Relaxed structures from a DFT study of interstitial H near the interface of monoclinic ZrO2(001) on amorphous SiO2

They can include metastable forms and reference structures, such as a clean host or a free molecule. Learned potentials proposed many of the starting structures, and made any amorphous part.

A periodic cell (HO356Si78Zr100, net moment 1 μB), relaxed in HSE06:
535
Lattice="11.6852 11.6515 0 -11.4247 11.6515 0 0 0 26.6745" pbc="T T T"
O 0.544 4.127 0.096
O 2.889 8.714 0.126
O -3.539 8.909 0.124
O 8.019 8.905 0.127
O -8.067 11.43 0.109
O 3.483 11.427 0.095
O -0.821 13.505 0.144
O 0.675 15.781 0.089
O 3.023 20.37 0.129
O -0.952 1.85 0.157
O 1.179 6.814 0.236
O 1.314 18.469 0.236
O 6.369 15.839 0.343
O -5.191 15.842 0.358
O 0.592 9.389 0.527
O -8.622 13.96 0.547
O 2.932 13.957 0.538
O 0.726 21.043 0.535
O -1.825 5.358 0.559
O -1.695 17.011 0.558
Zr -5.796 11.496 0.676
Zr 5.75 11.494 0.688
O -3.911 11.934 0.652
O 7.641 11.926 0.677
O -6.092 7.09 0.825
O 5.462 7.089 0.827
Zr 3.541 6.831 1.019
Zr -1.472 9.084 1.004
Zr 3.672 18.485 1.014
Zr -1.339 20.737 1.01
Zr 0.805 2.261 1.279
Zr -3.723 4.524 1.281
Zr 0.936 13.91 1.269
Zr -3.59 16.172 1.285
Zr -2.228 12.451 1.436
Zr -6.643 14.874 1.432
Zr 4.914 14.877 1.42
Zr 9.324 12.451 1.452
Zr 0.136 5.646 1.622
Zr -9.118 10.192 1.585
Zr 2.429 10.194 1.575
Zr 0.268 17.296 1.618
Zr -4.691 8.06 1.697
Zr 6.869 8.051 1.696
O 3.672 4.931 1.808
O -10.211 11.982 1.822
O 1.337 11.978 1.808
O 3.796 16.584 1.793
O -5.647 9.822 1.909
O 5.913 9.811 1.907
O -3.038 14.364 1.851
O 8.517 14.367 1.861
O -0.822 7.426 2.051
O -0.691 19.077 2.053
O -1.359 10.793 2.433
O 10.197 10.793 2.446
O -5.921 13.128 2.397
O 5.634 13.133 2.391
O -3.76 6.225 2.493
O -3.627 17.874 2.496
O 0.911 3.828 2.587
O -8.249 8.456 2.612
O 3.307 8.454 2.607
O 1.04 15.477 2.579
O -2.861 8.738 2.747
O -0.63 1.765 2.793
O 1.738 6.328 2.835
O 8.696 8.739 2.758
O -7.663 11.056 2.826
O 3.901 11.057 2.796
O -0.505 13.415 2.78
O 1.865 17.984 2.834
O -5.06 15.697 2.875
O 6.488 15.703 2.858
O -1.145 5.174 3.266
O 1.256 9.827 3.295
O -3.228 12.222 3.316
O 8.335 12.226 3.343
O -7.867 14.53 3.271
O 3.686 14.534 3.255
O -1.01 16.827 3.264
O 1.384 21.481 3.3
O -5.617 7.663 3.531
O 5.936 7.654 3.532
Zr 2.651 4.659 3.747
Zr -11.197 11.665 3.699
Zr 0.347 11.662 3.695
Zr -4.216 13.969 3.739
Zr 7.339 13.984 3.74
Zr 2.784 16.314 3.736
Zr -1.983 7.043 3.755
Zr -6.673 9.439 3.788
Zr 4.874 9.43 3.77
Zr -1.845 18.692 3.755
Zr 4.124 12.727 4.042
Zr -2.815 10.399 4.125
Zr 8.737 10.397 4.137
Zr -7.421 12.724 4.059
Zr -0.616 3.405 4.199
Zr -5.185 5.747 4.203
Zr 1.784 8.013 4.162
Zr -0.478 15.045 4.191
Zr -5.053 17.399 4.207
Zr 1.918 19.668 4.165
O 2.08 12.443 4.435
O 4.369 5.428 4.522
O -4.837 10.122 4.495
O 6.716 10.12 4.486
O -9.472 12.451 4.457
O -2.489 14.716 4.548
O 4.494 17.095 4.503
O -2.615 3.061 4.561
O -0.229 7.608 4.61
O -0.1 19.276 4.616
O 1.302 3.671 5.148
O -0.935 10.657 5.075
O 10.623 10.667 5.094
O -5.531 12.997 5.069
O 6.022 12.981 5.063
O 1.437 15.33 5.136
O -3.285 5.991 5.157
O -7.9 8.338 5.199
O 3.66 8.323 5.193
O -3.152 17.648 5.155
O -0.304 1.479 5.392
O -2.507 8.452 5.412
O -7.123 10.811 5.393
O 4.412 10.802 5.365
O -0.169 13.133 5.38
O -4.748 15.46 5.437
O 6.802 15.452 5.399
O 2.227 17.779 5.444
O -2.374 20.108 5.427
O 2.098 6.115 5.452
O 1.369 9.054 5.946
O -7.807 13.724 5.946
O 3.736 13.712 5.92
O -0.979 4.434 6.006
O -3.206 11.412 5.956
O 8.346 11.389 5.999
O -0.845 16.086 5.991
O 1.495 20.721 5.956
O -5.56 6.651 6.087
O 6.004 6.653 6.096
Zr 1.613 1.756 6.34
Zr -5.212 11.049 6.341
Zr 6.3 11.056 6.305
Zr 1.742 13.395 6.326
Zr -3.01 4.097 6.414
Zr 3.96 6.403 6.425
Zr -0.612 8.68 6.394
Zr -2.872 15.737 6.395
Zr 4.092 18.056 6.42
Zr -0.476 20.338 6.403
Zr -1.442 12.072 6.742
Zr 10.126 12.088 6.717
Zr 5.489 14.419 6.738
Zr 0.776 5.102 6.835
Zr -3.799 7.402 6.832
Zr -8.42 9.737 6.789
Zr 3.127 9.729 6.778
Zr -6.066 14.426 6.754
Zr 0.921 16.747 6.812
Zr -3.667 19.06 6.826
O -4.769 9.204 7.139
O 6.781 9.206 7.133
O -9.401 11.545 7.09
O 2.164 11.534 7.074
O 4.484 16.207 7.148
O 4.41 4.571 7.188
O -2.364 13.914 7.181
O 9.159 13.902 7.184
O -0.126 6.912 7.288
O 0.002 18.557 7.277
O -0.595 10.371 7.675
O -5.179 12.718 7.694
O 6.387 12.69 7.701
O 1.776 15.035 7.749
O -0.528 22.035 7.725
O 1.65 3.383 7.763
O -2.897 5.733 7.817
O -7.534 8.033 7.807
O 4.032 8.03 7.806
O -2.798 17.355 7.811
O 0.078 1.284 8.015
O -6.717 10.6 7.977
O 4.831 10.599 7.961
O 0.248 12.937 7.999
O -4.332 15.299 8.043
O 7.052 15.35 7.963
O 2.485 5.955 8.085
O -2.1 8.261 8.079
O 2.604 17.613 8.083
O -1.969 19.872 8.09
H 8.012 11.381 8.411
O 2.017 9.372 8.537
O 2.139 21.031 8.545
O -2.536 11.74 8.553
O 8.901 11.704 8.595
O -7.114 14.106 8.583
O 4.431 14.096 8.563
O -0.32 4.743 8.68
O -4.823 7.107 8.718
O 6.73 7.107 8.738
O -0.19 16.385 8.651
Zr -10.44 11.216 8.937
Zr 1.112 11.207 8.925
Zr 3.351 4.24 9.027
Zr -5.82 8.876 8.989
Zr 5.723 8.889 8.978
Zr -3.435 13.545 8.951
Zr 8.076 13.754 8.965
Zr 3.492 15.897 9.016
Zr -1.233 6.577 9.132
Zr -1.084 18.181 9.111
Zr -6.676 12.258 9.322
Zr 4.878 12.269 9.32
Zr 0.144 2.925 9.449
Zr -2.092 9.924 9.389
Zr 0.3 14.564 9.416
Zr -4.361 5.234 9.467
Zr 2.517 7.623 9.491
Zr 9.529 9.768 9.499
Zr -4.26 16.907 9.476
Zr 2.652 19.268 9.489
O 7.481 9.665 9.725
O -8.686 11.909 9.706
O 2.868 11.898 9.704
O -4.085 9.614 9.774
O -1.701 14.099 9.932
O -6.272 16.588 9.91
O 5.266 16.585 9.903
O -1.816 2.403 10.015
O 0.549 7.165 9.971
O 0.663 18.817 9.977
O -0.213 10.234 10.235
O -4.785 12.516 10.292
O 6.774 12.537 10.302
O 2.16 14.864 10.346
O -0.042 21.866 10.269
O 2.026 3.209 10.359
O -7.106 7.811 10.427
O 4.452 7.813 10.428
O -2.507 5.459 10.5
O -2.398 17.094 10.454
O 0.495 0.986 10.623
O -6.344 10.306 10.565
O 5.216 10.309 10.553
O 0.617 12.651 10.604
O -4.007 14.976 10.58
O 7.496 15.039 10.62
O 2.876 5.636 10.68
O 2.987 17.299 10.677
O -1.758 7.99 10.783
O -1.636 19.667 10.769
O 2.135 8.922 11.142
O -7.064 13.284 11.11
O 4.479 13.296 11.099
O 9.072 11.001 11.204
O -2.508 11.053 11.18
O 2.271 20.555 11.154
O -0.209 3.921 11.322
O -0.086 15.568 11.291
O -4.802 6.203 11.6
Zr 7.134 10.566 11.647
Zr -9.07 12.861 11.59
Zr 2.481 12.864 11.576
Zr -2.129 15.308 11.644
O -4.667 17.827 11.59
Zr -2.262 3.681 11.659
Zr 4.753 5.971 11.677
Zr -4.418 10.542 11.659
Zr 4.898 17.609 11.667
Zr 0.125 8.323 11.761
Zr -5.241 13.875 11.83
Zr 6.311 13.862 11.843
Zr 0.286 19.979 11.782
Zr -7.659 9.532 11.937
Zr 3.888 9.544 11.928
Zr -0.714 11.632 11.882
Zr 10.847 11.644 11.913
Zr 1.579 4.632 12.084
Zr 1.708 16.279 12.07
Zr -3.068 7.097 12.45
O -3.938 8.84 12.426
O 7.58 8.827 12.379
O -8.496 11.218 12.367
O 3.059 11.229 12.371
O -6.382 15.525 12.542
Zr -2.962 18.747 12.47
O 1.488 6.941 12.609
O 5.176 15.526 12.551
O 1.613 18.597 12.641
O -0.465 9.919 12.735
O -0.322 21.566 12.753
O 2.58 2.913 12.91
O -4.169 12.342 12.929
O 7.397 12.327 12.943
O -1.726 13.308 12.88
O 9.848 13.274 12.928
O 2.704 14.564 12.899
O 4.025 7.79 13.045
O -7.523 7.777 13.051
O -6.047 10.608 13.137
O 5.507 10.614 13.129
O -3.749 14.743 13.09
O 7.827 14.726 13.09
O -2.105 4.961 13.188
O -0.975 7.109 13.233
O -10.714 12.267 13.237
O 0.822 12.273 13.217
O -1.998 16.623 13.154
O -0.864 18.759 13.222
O 3.323 5.461 13.316
O 3.443 17.097 13.314
Si 2.741 6.95 13.624
O -6.62 13.255 13.65
O 4.933 13.256 13.645
Si -7.383 14.765 13.592
Si 4.163 14.769 13.589
Si 2.883 18.59 13.636
O 0.5 4.84 13.699
Si -3.129 13.372 13.701
Si 8.436 13.358 13.718
O 0.605 16.477 13.673
Si -0.861 5.628 13.999
Si -0.749 17.271 13.977
O 1.595 9.881 14.308
Si -6.362 11.709 14.279
Si 5.186 11.71 14.275
O 1.742 21.524 14.322
O -3.384 7.011 14.441
O -3.278 18.669 14.444
Si -10.715 11.333 14.543
Si 0.824 11.342 14.525
O 2.313 7.466 15.101
O -0.679 11.069 15.117
O 10.891 11.06 15.133
O -7.614 11.165 15.1
O 3.932 11.16 15.09
O -7.459 15.22 15.095
O 4.069 15.202 15.098
O 2.463 19.108 15.117
O -3.214 13.348 15.326
O 8.329 13.346 15.342
O -5.272 11.905 15.441
O 6.268 11.906 15.445
O -1.013 5.43 15.602
Si 1.64 8.862 15.582
O -0.908 17.066 15.579
Si 1.789 20.504 15.596
O 9.099 9.14 15.667
O -2.473 9.154 15.675
O -9.91 11.996 15.802
O 1.635 12.006 15.781
Si -3.221 7.712 15.869
Si -3.089 19.363 15.877
O 0.106 8.727 16.055
Si -1.088 9.84 16.103
O 0.255 20.372 16.071
Si -0.944 21.479 16.112
Si 2.927 11.193 16.335
Si -4.517 13.039 16.292
Si 7.02 13.04 16.299
Si -8.613 11.186 16.35
O -4.672 7.914 16.528
O 6.89 7.92 16.541
O -5.415 14.386 16.524
O 6.121 14.387 16.525
Si -6.807 15.238 16.558
Si 4.728 15.237 16.558
O -9.014 9.645 16.712
O 2.52 9.653 16.7
O 4.768 5.152 16.907
O 4.877 16.806 16.893
O -2.282 18.548 17.049
Si -1.18 5.879 17.141
O -2.418 6.908 17.053
Si -1.05 17.509 17.125
O -7.915 14.586 17.524
O 3.625 14.593 17.535
O 0.178 6.601 17.642
O -1.201 10.421 17.589
O 10.345 10.399 17.599
O -7.987 11.939 17.619
O 3.554 11.945 17.604
O 0.319 18.217 17.613
O -6.902 7.73 17.718
O 4.653 7.731 17.715
O -4.192 12.402 17.741
O 7.342 12.408 17.75
Si -5.402 8.359 17.88
Si 6.15 8.362 17.889
Si 4.228 6.19 18.032
O -5.187 9.95 17.988
O 6.366 9.953 17.993
Si 4.359 17.841 18.032
O -1.415 4.705 18.278
O 2.645 6.085 18.253
O -1.29 16.342 18.267
O 2.78 17.74 18.276
Si -8.337 13.314 18.407
Si 3.207 13.312 18.407
O 1.517 1.665 18.748
Si -4.468 11.165 18.78
Si 7.079 11.17 18.789
O 1.638 13.31 18.754
Si 1.203 6.44 18.871
Si 1.324 18.084 18.864
Si -1.411 10.703 19.15
Si 10.139 10.71 19.155
O -4.853 7.737 19.287
O 6.694 7.74 19.296
O 4.996 5.722 19.37
O -3.015 10.795 19.419
O 8.536 10.811 19.425
O 5.146 17.362 19.355
O -0.63 12.062 19.528
O 10.929 12.07 19.509
O 1.29 7.805 19.71
O -7.418 13.379 19.716
O 4.13 13.368 19.713
O 1.381 19.457 19.692
Si -0.743 4.411 19.756
O 0.636 5.263 19.826
Si -0.623 16.056 19.75
O 0.754 16.911 19.82
Si 0.395 1.474 19.904
O -5.535 11.512 19.943
Si 0.52 13.123 19.914
O -0.378 2.874 20.047
O -0.724 9.515 20.018
O 6.011 11.503 19.954
O -0.258 14.521 20.049
O -0.607 21.183 20.041
Si -5.368 6.474 20.151
Si 6.176 6.477 20.159
O -4.131 5.485 20.397
O -4.015 17.133 20.398
O -9.728 10.2 20.518
O 1.828 10.211 20.523
Si 0.718 9.02 20.578
Si 0.836 20.67 20.579
Si -6.581 12.453 20.731
Si 4.969 12.453 20.736
O -1.718 4.841 20.979
O -1.6 16.492 20.969
O -10.236 12.636 21.253
O 1.316 12.643 21.264
Si -3.18 5.018 21.614
O -6.037 6.871 21.582
O 5.516 6.873 21.595
Si -9.335 11.323 21.634
Si 2.218 11.33 21.644
O -7.731 11.643 21.579
O 3.821 11.651 21.594
O -5.61 13.415 21.577
O 5.946 13.42 21.569
Si -3.058 16.669 21.612
O 0.551 8.587 22.134
O -6.162 15.908 22.101
O 5.396 15.909 22.094
O 0.683 20.233 22.136
O -3.654 15.256 22.206
O 7.905 15.257 22.204
Si -5.162 14.683 22.447
Si 6.396 14.685 22.442
Si 5.088 5.758 22.688
Si 5.221 17.412 22.68
O -3.07 17.849 22.75
O -3.194 6.197 22.752
O -9.798 10.696 23.079
O 1.755 10.697 23.086
O 3.597 5.881 23.237
O 3.73 17.532 23.23
Si 0.776 9.434 23.492
Si 0.908 21.086 23.491
O -5.481 5.913 23.953
O -5.351 14.146 23.972
O 6.205 14.148 23.966
O -5.352 17.562 23.961
Si -4.068 6.656 24.056
O -0.645 9.934 24.051
Si -3.94 18.308 24.057
O -0.513 21.587 24.052
O -4.316 8.229 24.313
O 7.235 8.23 24.317
O -1.201 12.369 24.439
O 10.354 12.367 24.448
O -0.213 3.007 24.525
O 1.733 4.702 24.46
O -0.082 14.664 24.515
O 1.866 16.358 24.456
O -3.157 10.483 24.567
O 8.4 10.48 24.572
Si 3.243 5.201 24.671
O 1.358 8.496 24.674
O -7.874 13.114 24.682
O 3.682 13.116 24.673
Si 3.377 16.856 24.667
O 1.491 20.154 24.677
O -0.734 5.535 24.853
Si -1.639 10.869 24.892
Si 9.918 10.866 24.898
O -0.602 17.192 24.852
Si -6.593 14.106 24.985
Si 4.963 14.107 24.98
O -7.246 15.573 25.034
O 4.31 15.575 25.033
Si 0.349 4.388 25.161
Si 0.481 16.043 25.155
Si -0.356 1.63 25.312
Si -0.225 13.284 25.299
O -3.305 6.077 25.367
Si -4.169 9.479 25.354
Si 7.386 9.479 25.359
O -3.172 17.732 25.365
O 1.276 12.738 25.744
O 3.459 6.232 25.841
O -5.5 10.278 25.773
O 6.058 10.281 25.782
O -10.279 12.736 25.758
O 3.593 17.89 25.834
Si -1.771 6.257 25.858
Si -1.638 17.912 25.858
O -1.329 7.769 26.097
Si -8.644 12.761 26.069
Si 2.91 12.76 26.058
O -1.195 19.423 26.101
Si 1.392 8.295 26.274
Si 1.524 19.952 26.278
O -6.163 13.51 26.447
O 5.392 13.507 26.441
O -1.503 10.853 26.51
O 10.052 10.85 26.517
